Relaxed structures: I4/mmm In(101) on P4/nmm AgLaOS(001)

5 cells of In(101) on 3 of AgLaOS(001), with [1-3-1] along [110]; the film is strained by +3.5% and −0.1% in the plane and −2.6% along its normal. The learned potential PET-MAD placed the film on the substrate, for up to three pairs of terminations. DFT then relaxed up to 6 Å on each side of the interface, with the rest of the substrate held and the rest of the film rigid, and the same atoms of each slab alone.

The interface (Ag12In25La12O12S12), relaxed in r2SCAN+rVV10:
73
Lattice="4.0521 4.0521 0 -8.1043 4.0521 0 0 0 43.2" pbc="T T F"
Ag -4.05 4.048 6.794
Ag 0.002 4.048 6.794
Ag -4.05 8.1 6.794
S -0.01 2.021 7.998
S -4.062 6.073 7.998
S -0.01 6.073 7.998
La -6.08 4.052 9.647
La -2.028 4.052 9.647
La 2.024 4.052 9.647
O -4.053 4.051 10.837
O -0.001 4.051 10.837
O 4.051 4.051 10.837
O -2.027 2.026 10.863
O 2.026 2.026 10.863
O -2.027 6.078 10.863
La -4.052 2.026 12.093
La 0 2.026 12.093
La -4.052 6.078 12.093
S -6.078 4.052 13.628
S -2.026 4.052 13.628
S 2.026 4.052 13.628
Ag 0 0 15.366
Ag -2.026 2.026 15.366
Ag 2.026 2.026 15.366
Ag -4.052 4.052 15.366
Ag 0 4.052 15.366
Ag -2.026 6.078 15.366
S -4.052 2.026 17.104
S 0 2.026 17.104
S -4.052 6.078 17.104
La -6.078 4.052 18.639
La -2.026 4.052 18.639
La 2.026 4.052 18.639
O -0.004 4.049 19.831
O -2.024 2.026 19.857
O -8.094 4.047 19.869
O -4.059 4.056 19.874
O -6.073 6.068 19.89
O -2.033 6.082 19.886
La -0.002 2.028 21.108
La -4.05 6.08 21.122
La -0.001 6.069 21.075
S -2.006 4.003 22.633
S 2.001 4.076 22.559
S -6.096 4.042 22.843
Ag -2.421 1.966 24.136
Ag 2.082 2.296 24.244
Ag -1.584 5.865 24.233
In -0.422 3.447 25.435
In -6.597 4.105 25.621
In -3.811 5.427 26.002
In 2.64 4.296 26.18
In -3.948 2.414 26.391
In -0.107 1.465 28.68
In -5.97 3.05 28.681
In -2.484 3.866 28.722
In 0.686 4.543 28.677
In -5.057 6.198 28.716
In -2.071 2.04 31.313
In 1.171 2.85 31.313
In -4.502 4.471 31.313
In -1.261 5.282 31.313
In -3.692 7.713 31.313
In -3.976 2.603 33.873
In -0.734 3.413 33.873
In 2.508 4.224 33.873
In -6.407 5.034 33.873
In -3.165 5.845 33.873
In -0.183 1.55 36.528
In -5.856 3.171 36.528
In -2.614 3.981 36.528
In 0.627 4.792 36.528
In -5.046 6.413 36.528

The strained slab of I4/mmm In(101) alone (In25), relaxed in r2SCAN+rVV10:
25
Lattice="4.0521 4.0521 0 -8.1043 4.0521 0 0 0 24" pbc="T T F"
In -3.956 2.252 6.65
In -0.714 3.062 6.65
In 2.527 3.873 6.65
In -6.387 4.683 6.65
In -3.146 5.493 6.65
In -0.102 1.271 9.331
In -5.775 2.892 9.331
In -2.533 3.702 9.331
In 0.708 4.512 9.331
In -4.965 6.133 9.331
In -2.026 1.904 11.993
In 1.216 2.714 11.993
In -4.457 4.335 11.993
In -1.216 5.146 11.993
In -3.647 7.577 11.993
In -3.931 2.467 14.553
In -0.689 3.277 14.553
In 2.553 4.088 14.553
In -6.362 4.898 14.553
In -3.12 5.709 14.553
In -0.138 1.414 17.208
In -5.811 3.035 17.208
In -2.57 3.845 17.208
In 0.672 4.656 17.208
In -5.001 6.277 17.208
